Relaxed structures from a DFT study of these cases:
- an O vacancy with added S near the interface of amorphous HfO2 on amorphous In3GaZn2O8
- an O vacancy near the interface of amorphous HfO2 on amorphous In3GaZn2O8

They can include metastable forms and reference structures, such as a clean host or a free molecule. Learned potentials proposed many of the starting structures, and made any amorphous part.

A periodic cell (Ga10Hf40In30O159SZn20, charge +3, net moment 1 μB), relaxed in r2SCAN:
260
Lattice="11 0 0 0 11 0 0 0 26.6804" pbc="T T T"
In 1.744 9.252 0.304
O 4.382 5.719 0.357
O 5.103 10.975 0.519
Ga 0.851 4.081 0.749
O 3.491 8.243 0.746
O 10.52 5.384 0.919
In 9.637 1.83 0.961
Zn 5.085 1.852 1.068
O 0.426 7.774 1.146
O 7.004 5.288 1.443
Zn 6.927 7.386 1.45
O 7.445 9.64 1.5
O 8.876 7.334 1.615
In 9.644 9.382 1.816
O 0.583 2.615 1.912
O 0.726 10.192 1.943
In 1.867 0.946 2.047
O 1.952 5.03 2.009
In 4.867 9.487 1.978
In 3.671 6.482 2.129
Zn 7.245 0.398 2.296
In 8.889 5.251 2.33
O 3.571 2.154 2.382
Ga 0.752 6.445 2.422
O 9.261 0.397 2.48
O 6.398 2.242 2.528
Zn 5.925 4.098 2.466
O 9.135 3.186 2.746
O 5.398 7.591 2.775
O 3.148 10.398 2.964
Zn 3.027 3.767 3.302
O 2.138 7.303 3.335
O 4.595 4.994 3.494
O 5.806 10.682 3.544
O 10.536 5.87 3.675
Zn 4.309 0.887 3.768
In 1.588 9.22 3.761
Zn 7.763 2.409 3.94
In 10.981 3.418 3.943
O 10.309 9.072 3.914
O 0.706 1.293 4.224
O 7.912 5.613 4.226
In 9.987 0.118 4.51
In 5.796 6.559 4.644
In 9.268 7.358 4.66
O 1.859 3.832 4.837
O 8.037 0.664 4.911
O 7.307 8.059 4.898
In 6.659 9.909 5.301
O 3.533 1.386 5.408
O 7.071 3.071 5.643
O 9.807 3.674 5.63
O 3.897 6.882 5.745
Ga 8.093 4.635 5.829
O 1.901 9.174 5.829
In 1.572 1.389 6.165
In 2.624 5.258 6.153
O 6.315 5.458 6.324
O 4.769 9.701 6.37
O 10.756 0.084 6.503
O 9.909 7.96 6.544
Ga 3.422 8.426 6.597
Ga 4.257 0.43 6.801
Zn 5.479 3.561 6.767
In 7.634 1.399 6.901
Zn 0.327 9.199 6.949
O 7.514 10.33 7.159
O 5.575 1.555 7.369
O 3.785 4.143 7.426
O 8.794 5.331 7.447
O 1.027 5.578 7.404
In 10.589 4.033 7.613
O 2.74 0.436 7.826
O 0.856 2.338 7.924
Ga 9.117 7.095 7.909
O 9.096 2.309 8.018
Zn 6.426 6.064 8.098
O 2.983 8.095 8.422
In 10.352 0.585 8.519
O 6.326 4.048 8.713
O 7.518 7.597 8.727
Zn 1.399 6.687 8.937
O 0.569 9.758 8.872
In 7.029 9.731 9.048
Zn 2.15 2.071 9.338
O 10.394 7.03 9.251
Zn 5.397 1.333 9.355
In 4.334 4.474 9.428
In 2.685 9.991 9.391
O 7.265 1.055 9.596
In 8.04 3.345 9.559
O 4.908 10.397 9.598
O 5.3 6.424 9.705
O 9.101 9.999 9.687
O 10.046 4.261 9.766
O 4.018 2.493 9.912
O 2.675 5.601 10.16
Ga 10.54 8.776 10.222
O 10.391 1.217 10.487
In 3.686 7.391 10.589
O 2.34 0.539 10.721
Ga 9.772 5.916 10.743
O 1.321 7.836 10.734
O 7.929 5.3 11.004
In 6.944 7.128 10.964
In 8.489 0.493 11.181
O 1.619 2.991 11.179
O 6.643 9.174 11.152
O 9.13 7.642 11.284
In 10.567 3.056 11.53
O 8.384 2.669 11.568
O 3.491 9.168 11.612
Ga 5.108 10.171 11.556
Zn 0.738 0.352 11.697
In 3.59 1.964 11.935
In 2.022 4.832 12.031
O 10.842 9.659 12.02
O 5.477 0.931 12.231
O 3.995 4.066 12.229
O 10.8 5.234 12.191
O 5.165 6.849 12.418
Zn 7.628 4.162 12.505
In 1.409 8.359 12.754
O 10.831 1.407 13.113
In 9.125 8.699 13.054
O 8.213 10.688 13.077
Ga 4.865 5.249 13.277
O 2.218 6.448 13.473
O 2.633 1.019 13.581
O 5.207 9.931 13.67
O 6.408 4.393 13.84
O 7.574 7.65 13.889
O 10.709 7.588 13.902
Zn 5.725 8.081 13.867
S 9.081 2.764 14.019
O 1.164 3.857 13.961
Hf 6.381 0.469 14.252
Hf 0.182 5.678 14.322
Zn 3.408 10.37 14.365
Zn 9.706 0.289 14.479
Hf 1.218 1.952 14.626
O 2.229 8.814 14.686
O 5.177 1.984 15.062
O 4.259 5.355 15.059
O 10.065 2.601 15.335
O 0.399 0.058 15.434
O 9.518 5.441 15.396
Zn 7.997 6.706 15.443
Hf 3.062 7.033 15.417
O 8.07 0.284 15.483
O 4.855 8.011 15.639
Hf 5.708 3.913 15.77
O 1.345 6.024 16.005
O 2.359 2.386 16.223
O 5.774 10.812 16.169
O 3.045 10.773 16.293
O 7.358 2.755 16.42
O 6.992 5.328 16.485
Hf 9.003 3.932 16.694
Hf 1.329 9.797 16.702
Hf 4.308 1.238 16.874
O 7.614 7.918 17.012
Hf 5.775 8.971 17.177
O 4.58 3.424 17.339
O 2.509 7.916 17.332
Hf 7.767 0.897 17.354
O 10.743 8.229 17.367
O 0.055 4.119 17.546
O 9.475 10.71 17.731
Hf 1.959 3.342 17.908
Hf 0.859 6.6 17.936
O 9.223 2.176 18.186
O 5.901 1.28 18.331
O 8.674 4.847 18.352
Hf 7.002 6.115 18.418
O 5.301 7.419 18.429
Hf 9.009 8.81 18.36
O 4.488 9.922 18.516
O 7.197 10.026 18.487
O 1.264 10.694 18.482
O 3.315 1.89 18.675
O 2.217 5.162 18.79
O 0.853 2.169 19.122
Hf 10.472 0.582 19.278
O 5.962 4.819 19.345
Hf 5.201 3.011 19.479
Hf 10.117 3.715 19.509
O 8.312 7.238 19.538
Hf 3.657 8.193 19.475
O 10.729 5.893 19.574
O 1.531 7.694 19.725
O 10.044 9.451 19.991
Hf 5.895 10.732 20.047
Hf 2.494 0.696 20.133
O 6.816 2.442 20.489
O 4.502 1.052 20.734
O 9.816 1.965 20.709
O 3.642 6.591 20.724
O 8.76 4.505 20.789
Hf 1.566 5.749 20.769
O 2.698 9.724 20.752
O 5.07 9.056 20.913
O 0.614 0.188 21.027
O 0.526 3.98 21.079
O 4.276 3.704 21.169
Hf 9.303 6.37 21.206
Hf 0.693 9.085 21.251
O 7.357 10.649 21.352
O 2.281 1.921 21.75
O 0.14 6.985 21.91
Hf 7.496 3.462 22
O 8.036 7.636 22.122
Hf 0.29 2.118 22.157
Hf 4.441 5.501 22.291
O 6.45 5.198 22.395
O 2.288 5.636 22.626
Hf 4.15 2.154 22.689
Hf 3.913 9.133 22.651
Hf 8.208 9.551 22.694
O 1.976 8.568 22.848
O 10.231 9.407 22.807
O 4.206 0.035 23.127
O 8.903 5.416 23.116
O 6.204 2.345 23.244
O 8.935 2.617 23.268
O 4.835 7.377 23.296
O 4.065 4.044 23.658
O 0.605 0.671 23.75
O 0.471 3.252 23.837
Hf 7.283 6.603 23.844
Hf 1.373 6.885 23.913
O 7.284 8.665 24.29
O 8.636 10.939 24.259
O 3.226 1.83 24.577
Hf 9.754 4.203 24.558
Hf 7.533 1.706 24.701
Hf 10.511 10.245 24.736
O 6.147 0.192 24.93
O 10.946 5.907 24.94
O 3.769 9.19 24.871
O 5.766 5.784 25.004
O 2.822 6.307 25.109
Hf 4.141 0.115 25.287
Hf 1.2 1.881 25.309
O 0.604 8.505 25.267
O 8.062 3.519 25.48
O 8.405 6.278 25.532
Hf 3.89 4.298 25.634
Hf 4.513 7.374 25.633
Hf 7.284 9.898 26.113
O 10.864 0.551 26.233
O 10.614 3.112 26.202
O 9.298 9.15 26.235
O 5.332 3.116 26.337
O 2.189 3.503 26.3
Zn 6.784 4.686 26.318
Hf 10.038 7.112 26.387
O 2.405 0.303 26.527
O 6.065 8.278 26.585
O 7.938 0.966 26.653

A periodic cell (Ga10Hf40In30O159SZn20), relaxed in r2SCAN:
260
Lattice="11 0 0 0 11 0 0 0 26.6804" pbc="T T T"
O 7.912 0.952 -0.001
O 4.346 5.714 0.337
In 1.721 9.243 0.275
O 5.06 10.995 0.524
Ga 0.844 4.071 0.745
O 3.463 8.24 0.735
O 10.51 5.38 0.918
In 9.627 1.825 0.955
Zn 5.049 1.869 1.064
O 0.402 7.773 1.137
O 6.987 5.293 1.439
Zn 6.908 7.391 1.437
O 7.427 9.625 1.482
O 8.857 7.325 1.613
In 9.62 9.375 1.805
O 0.569 2.609 1.918
O 0.704 10.19 1.926
In 1.857 0.939 2.017
O 1.933 5.025 2.006
In 4.845 9.485 1.955
In 3.649 6.48 2.108
Zn 7.218 0.413 2.223
In 8.871 5.245 2.331
O 3.547 2.157 2.389
Ga 0.726 6.439 2.408
O 9.234 0.392 2.48
O 6.384 2.255 2.522
Zn 5.908 4.105 2.457
O 9.114 3.18 2.757
O 5.37 7.59 2.765
O 3.124 10.395 2.957
Zn 3.008 3.771 3.315
O 2.114 7.308 3.309
O 4.577 4.997 3.48
O 5.792 10.693 3.509
O 10.512 5.876 3.67
In 1.552 9.219 3.741
Zn 4.28 0.873 3.775
O 10.275 9.071 3.906
Zn 7.726 2.397 3.962
In 10.962 3.409 3.961
O 0.672 1.288 4.236
O 7.887 5.601 4.231
In 9.947 0.116 4.517
In 5.762 6.558 4.649
In 9.236 7.351 4.661
O 1.839 3.864 4.836
O 8.005 0.668 4.938
O 7.276 8.066 4.854
In 6.63 9.918 5.281
O 3.498 1.389 5.405
O 9.785 3.679 5.639
O 7.044 3.06 5.675
O 3.856 6.883 5.73
Ga 8.061 4.626 5.845
O 1.841 9.155 5.806
In 1.534 1.343 6.183
In 2.601 5.25 6.207
O 6.288 5.465 6.332
O 4.72 9.703 6.295
O 10.698 0.079 6.512
O 9.861 7.946 6.546
Ga 3.378 8.434 6.576
Ga 4.221 0.42 6.802
Zn 5.454 3.552 6.825
In 7.592 1.376 6.964
Zn 0.278 9.192 6.954
O 7.45 10.299 7.156
O 5.527 1.542 7.378
O 0.963 5.6 7.39
O 3.779 4.181 7.483
O 8.76 5.324 7.456
In 10.557 4.025 7.644
O 2.682 0.364 7.777
O 0.84 2.335 7.917
Ga 9.069 7.091 7.926
O 9.069 2.308 8.037
Zn 6.38 6.034 8.128
O 2.953 8.11 8.392
In 10.332 0.583 8.557
O 6.296 4.02 8.732
O 7.469 7.589 8.718
O 0.517 9.747 8.848
Zn 1.312 6.686 8.954
In 6.995 9.723 9.072
O 10.323 7.049 9.282
Zn 5.359 1.288 9.393
Zn 2.036 2.086 9.419
In 2.611 9.997 9.409
In 4.314 4.431 9.541
O 7.23 0.997 9.557
In 8.044 3.394 9.592
O 4.831 10.364 9.59
O 5.282 6.389 9.74
O 9.076 9.994 9.697
O 10.051 4.265 9.774
O 3.953 2.431 9.882
O 2.624 5.634 10.091
Ga 10.508 8.793 10.267
O 10.404 1.234 10.506
In 3.656 7.414 10.481
O 2.26 0.521 10.736
O 1.29 7.893 10.696
Ga 9.746 5.927 10.792
O 7.912 5.27 10.966
In 6.945 7.107 11.003
O 6.568 9.135 11.111
In 8.486 0.528 11.178
O 1.591 3.004 11.185
O 9.093 7.654 11.385
O 8.385 2.646 11.553
In 10.528 3.086 11.638
O 3.458 9.108 11.613
Ga 5.061 10.13 11.585
Zn 0.713 0.425 11.855
In 3.538 1.971 11.944
O 3.999 4.145 12.006
In 2.004 4.882 11.996
O 10.844 9.682 12.034
O 10.909 5.299 12.112
O 5.397 0.905 12.199
Zn 7.618 4.085 12.544
O 5.353 6.808 12.508
In 1.448 8.376 12.756
O 8.068 10.732 13.008
In 9.177 8.822 13.146
O 10.777 1.559 13.158
Ga 4.859 5.188 13.236
O 2.261 6.48 13.448
O 2.59 1.015 13.559
O 6.166 3.996 13.705
O 5.167 9.874 13.654
O 1.256 3.935 13.927
O 10.776 7.627 13.929
Zn 5.842 8.054 13.955
Hf 6.369 0.408 14.211
S 8.991 4.693 14.169
O 7.709 7.952 14.231
Hf 0.245 5.742 14.402
Zn 3.375 10.414 14.366
Zn 9.791 0.745 14.7
Hf 1.196 2.086 14.686
O 2.288 8.79 14.704
O 4.316 5.348 15.008
O 5.216 1.903 15.1
O 8.083 0.472 15.391
Hf 3.162 7.024 15.428
O 0.481 10.938 15.36
Zn 8.278 6.654 15.503
O 10.471 2.425 15.714
Hf 5.825 3.908 15.746
O 4.927 7.997 15.686
O 1.603 5.849 16.003
O 2.466 2.405 16.234
O 5.879 10.753 16.185
O 10.107 5.922 16.253
O 3.111 10.754 16.311
O 7.489 2.83 16.422
O 6.871 5.485 16.419
Hf 9.31 3.841 16.538
Hf 1.36 9.757 16.661
Hf 4.367 1.211 16.858
O 7.672 7.909 17.085
Hf 5.858 8.931 17.209
Hf 7.8 0.933 17.321
O 4.683 3.407 17.328
O 2.542 7.873 17.342
O 10.823 8.293 17.39
O 0.155 4.107 17.68
Hf 0.657 6.426 17.729
O 9.499 10.699 17.663
Hf 2.042 3.328 17.932
O 5.964 1.28 18.327
O 9.263 2.103 18.261
O 8.641 4.68 18.263
Hf 9.056 8.813 18.338
Hf 7.08 6.04 18.365
O 5.318 7.402 18.45
O 4.518 9.913 18.535
O 7.253 10.036 18.531
O 1.3 10.678 18.477
O 3.386 1.898 18.687
O 2.213 5.177 18.783
Hf 10.503 0.564 19.238
O 0.926 2.129 19.158
Hf 5.256 3.012 19.442
O 5.978 4.833 19.373
Hf 3.602 8.162 19.35
Hf 10.069 3.679 19.496
O 8.367 7.206 19.521
O 10.688 5.864 19.557
O 1.472 7.709 19.752
O 10.028 9.497 20.005
Hf 5.924 10.71 20.045
Hf 2.518 0.672 20.087
O 6.837 2.443 20.517
O 4.532 1.039 20.738
O 9.839 1.932 20.731
Hf 1.539 5.78 20.677
O 3.626 6.618 20.689
O 2.731 9.697 20.73
O 8.729 4.503 20.782
O 5.117 9.06 20.935
O 0.658 0.177 21.019
O 4.291 3.689 21.143
O 0.504 3.983 21.079
Hf 9.296 6.358 21.169
Hf 0.712 9.074 21.201
O 7.36 10.681 21.398
O 2.315 1.914 21.726
O 0.103 6.982 21.92
Hf 7.486 3.478 22.015
Hf 0.339 2.125 22.097
O 8.027 7.622 22.118
Hf 4.407 5.491 22.21
O 6.417 5.203 22.398
O 2.274 5.636 22.565
Hf 3.92 9.122 22.587
Hf 4.158 2.142 22.653
Hf 8.206 9.537 22.682
O 1.97 8.561 22.831
O 10.219 9.408 22.81
O 4.196 0.021 23.124
O 8.856 5.377 23.124
O 6.191 2.353 23.275
O 8.89 2.608 23.302
O 4.817 7.359 23.295
O 4.042 4.048 23.623
O 0.617 0.657 23.745
O 0.446 3.232 23.829
Hf 7.255 6.591 23.82
Hf 1.353 6.87 23.842
O 7.268 8.653 24.285
O 8.614 10.922 24.284
Hf 9.738 4.185 24.548
O 3.222 1.832 24.569
Hf 7.516 1.706 24.707
Hf 10.508 10.241 24.705
O 6.132 0.182 24.939
O 10.928 5.901 24.917
O 3.744 9.185 24.87
O 5.755 5.775 25.01
O 2.8 6.293 25.074
Hf 4.125 0.105 25.264
Hf 1.186 1.878 25.288
O 0.585 8.495 25.252
O 8.07 3.499 25.532
O 8.384 6.283 25.53
Hf 3.875 4.294 25.592
Hf 4.483 7.366 25.595
Hf 7.281 9.874 26.085
O 10.843 0.556 26.221
O 10.614 3.112 26.207
O 9.292 9.138 26.232
O 5.319 3.123 26.331
O 2.183 3.499 26.293
Zn 6.774 4.688 26.31
Hf 10.029 7.101 26.362
O 2.383 0.298 26.519
O 6.03 8.281 26.576

A periodic cell (Ga10Hf40In30O159SZn20, charge +1, net moment 1 μB), relaxed in r2SCAN:
260
Lattice="11 0 0 0 11 0 0 0 26.6804" pbc="T T T"
O 4.374 5.731 0.348
In 1.736 9.257 0.289
O 5.083 10.997 0.52
Ga 0.848 4.085 0.746
O 3.482 8.255 0.739
O 10.516 5.393 0.919
In 9.632 1.839 0.955
Zn 5.067 1.869 1.072
O 0.417 7.783 1.139
O 7.001 5.3 1.436
Zn 6.916 7.396 1.443
O 7.438 9.649 1.49
O 8.866 7.341 1.606
In 9.632 9.392 1.807
O 0.578 2.622 1.914
O 0.713 10.202 1.931
In 1.863 0.954 2.029
O 1.946 5.041 2.001
In 4.857 9.499 1.966
In 3.661 6.495 2.116
Zn 7.231 0.416 2.27
In 8.882 5.26 2.332
O 3.561 2.164 2.394
Ga 0.74 6.452 2.414
O 9.247 0.408 2.479
O 6.4 2.264 2.518
Zn 5.919 4.116 2.459
O 9.129 3.195 2.752
O 5.385 7.603 2.769
O 3.132 10.405 2.958
Zn 3.02 3.784 3.309
O 2.126 7.32 3.317
O 4.589 5.01 3.483
O 5.793 10.702 3.529
O 10.521 5.892 3.671
Zn 4.281 0.883 3.786
In 1.564 9.231 3.75
O 10.286 9.084 3.905
Zn 7.746 2.421 3.952
In 10.973 3.42 3.959
O 0.686 1.299 4.233
O 7.893 5.623 4.225
In 9.96 0.129 4.515
In 5.77 6.575 4.654
In 9.245 7.368 4.66
O 1.847 3.877 4.826
O 8.013 0.678 4.922
O 7.284 8.08 4.875
In 6.635 9.928 5.3
O 3.501 1.391 5.419
O 9.788 3.688 5.633
O 7.049 3.082 5.655
O 3.864 6.901 5.735
Ga 8.071 4.647 5.835
O 1.861 9.184 5.814
In 1.539 1.352 6.188
In 2.604 5.267 6.192
O 6.297 5.477 6.332
O 4.735 9.717 6.33
O 10.706 0.096 6.511
O 9.876 7.976 6.539
Ga 3.389 8.447 6.591
Ga 4.226 0.434 6.822
Zn 5.462 3.573 6.805
In 7.605 1.407 6.929
Zn 0.293 9.214 6.953
O 7.467 10.337 7.168
O 5.543 1.562 7.372
O 8.775 5.353 7.438
O 0.981 5.608 7.398
O 3.78 4.183 7.461
In 10.559 4.046 7.637
O 2.693 0.393 7.811
O 0.834 2.349 7.916
Ga 9.087 7.117 7.914
O 9.074 2.321 8.023
Zn 6.412 6.053 8.125
O 2.958 8.123 8.405
In 10.326 0.601 8.552
O 6.309 4.04 8.726
O 7.489 7.612 8.718
Zn 1.357 6.734 8.934
O 0.513 9.77 8.854
In 6.998 9.738 9.069
O 10.353 7.06 9.261
Zn 5.369 1.329 9.376
Zn 2.063 2.083 9.385
In 2.614 9.991 9.429
In 4.322 4.461 9.499
O 7.241 1.081 9.599
In 8.028 3.351 9.597
O 4.862 10.405 9.59
O 5.297 6.414 9.727
O 9.064 10.025 9.701
O 10.018 4.269 9.771
O 3.961 2.466 9.883
O 2.648 5.662 10.091
Ga 10.505 8.81 10.255
O 10.38 1.252 10.509
In 3.695 7.412 10.569
O 2.259 0.542 10.734
O 1.3 7.924 10.706
Ga 9.745 5.942 10.751
O 7.902 5.301 10.973
In 6.94 7.131 11.008
O 6.568 9.154 11.122
In 8.483 0.54 11.201
O 1.58 3.014 11.163
O 9.106 7.674 11.335
O 8.374 2.679 11.609
In 10.525 3.095 11.611
O 3.46 9.166 11.602
Ga 5.068 10.173 11.567
Zn 0.706 0.443 11.842
In 3.53 1.982 11.931
O 3.982 4.134 12.038
In 2.002 4.888 11.957
O 10.822 9.71 12.029
O 10.91 5.324 12.086
O 5.407 0.936 12.217
Zn 7.53 4.152 12.498
O 5.204 6.837 12.455
In 1.412 8.402 12.754
O 8.055 10.713 13.023
In 9.137 8.815 13.107
O 10.779 1.579 13.167
Ga 4.779 5.223 13.258
O 2.236 6.492 13.436
O 2.594 1.021 13.555
O 6.166 4.133 13.743
O 5.162 9.903 13.661
O 1.289 3.952 13.923
O 10.722 7.63 13.89
Zn 5.757 8.072 13.908
O 7.624 7.746 13.984
S 9.09 4.398 14.108
Hf 6.359 0.439 14.206
Hf 0.227 5.74 14.314
Zn 3.362 10.418 14.351
Zn 9.807 0.741 14.712
Hf 1.214 2.105 14.666
O 2.269 8.799 14.698
O 4.233 5.345 15.038
O 5.204 1.934 15.099
O 0.475 10.909 15.348
O 8.081 0.511 15.384
Hf 3.115 7.034 15.425
Zn 8.104 6.719 15.48
O 4.899 8.006 15.673
O 10.533 2.383 15.772
Hf 5.78 3.921 15.764
O 9.802 5.77 15.89
O 1.438 5.993 15.997
O 2.48 2.404 16.227
O 5.883 10.779 16.186
O 3.111 10.747 16.306
O 7.444 2.837 16.446
O 6.832 5.501 16.408
Hf 9.297 3.757 16.562
Hf 1.358 9.776 16.656
Hf 4.344 1.226 16.86
O 7.661 7.958 17.029
Hf 5.824 8.951 17.201
Hf 7.77 0.924 17.321
O 4.638 3.432 17.348
O 2.562 7.861 17.366
O 10.802 8.238 17.384
O 0.17 4.214 17.649
O 9.483 10.713 17.668
Hf 2.037 3.346 17.915
Hf 0.836 6.532 17.888
O 9.254 2.142 18.233
O 8.679 4.74 18.228
O 5.937 1.289 18.328
Hf 9.047 8.818 18.339
Hf 7.084 6.045 18.364
O 5.341 7.415 18.462
O 4.513 9.924 18.534
O 7.237 10.042 18.526
O 1.282 10.704 18.465
O 3.361 1.899 18.686
O 2.268 5.175 18.822
O 0.895 2.175 19.121
Hf 10.497 0.592 19.227
O 6.005 4.822 19.361
Hf 3.662 8.173 19.418
Hf 5.237 3.02 19.455
Hf 10.096 3.724 19.485
O 8.364 7.22 19.507
O 10.72 5.894 19.586
O 1.514 7.689 19.73
O 10.047 9.487 19.988
Hf 5.92 10.733 20.047
Hf 2.509 0.686 20.1
O 6.832 2.431 20.502
O 4.519 1.052 20.738
O 9.838 1.966 20.709
Hf 1.564 5.761 20.749
O 3.644 6.623 20.741
O 2.716 9.713 20.735
O 8.731 4.527 20.755
O 5.099 9.067 20.925
O 0.639 0.195 21.009
O 0.514 3.993 21.087
O 4.297 3.709 21.159
Hf 9.309 6.376 21.178
Hf 0.709 9.088 21.215
O 7.355 10.676 21.392
O 2.302 1.928 21.729
O 0.134 6.995 21.923
Hf 7.501 3.473 21.992
Hf 0.317 2.128 22.114
O 8.034 7.636 22.111
Hf 4.437 5.5 22.265
O 6.445 5.203 22.4
O 2.288 5.636 22.617
Hf 3.922 9.133 22.614
Hf 4.157 2.152 22.665
Hf 8.215 9.549 22.686
O 1.979 8.576 22.837
O 10.235 9.418 22.801
O 4.205 0.033 23.124
O 8.893 5.403 23.107
O 6.204 2.357 23.253
O 8.917 2.619 23.275
O 4.839 7.379 23.305
O 4.06 4.048 23.648
O 0.616 0.672 23.741
O 0.458 3.248 23.83
Hf 7.279 6.601 23.826
Hf 1.367 6.893 23.881
O 7.29 8.662 24.288
O 8.631 10.937 24.268
Hf 9.75 4.205 24.547
O 3.223 1.833 24.567
Hf 7.531 1.713 24.692
Hf 10.517 10.253 24.714
O 6.143 0.195 24.931
O 10.944 5.913 24.93
O 3.76 9.197 24.87
O 5.769 5.788 25.006
O 2.817 6.315 25.099
Hf 4.136 0.118 25.273
Hf 1.194 1.891 25.291
O 0.599 8.511 25.259
O 8.067 3.516 25.495
O 8.405 6.28 25.523
Hf 3.884 4.311 25.618
Hf 4.508 7.382 25.611
Hf 7.289 9.898 26.097
O 10.856 0.566 26.22
O 10.615 3.125 26.203
O 9.3 9.154 26.232
O 5.322 3.132 26.343
O 2.188 3.509 26.295
Zn 6.782 4.69 26.311
Hf 10.036 7.116 26.374
O 2.397 0.309 26.523
O 6.054 8.292 26.58
O 7.931 0.969 26.656
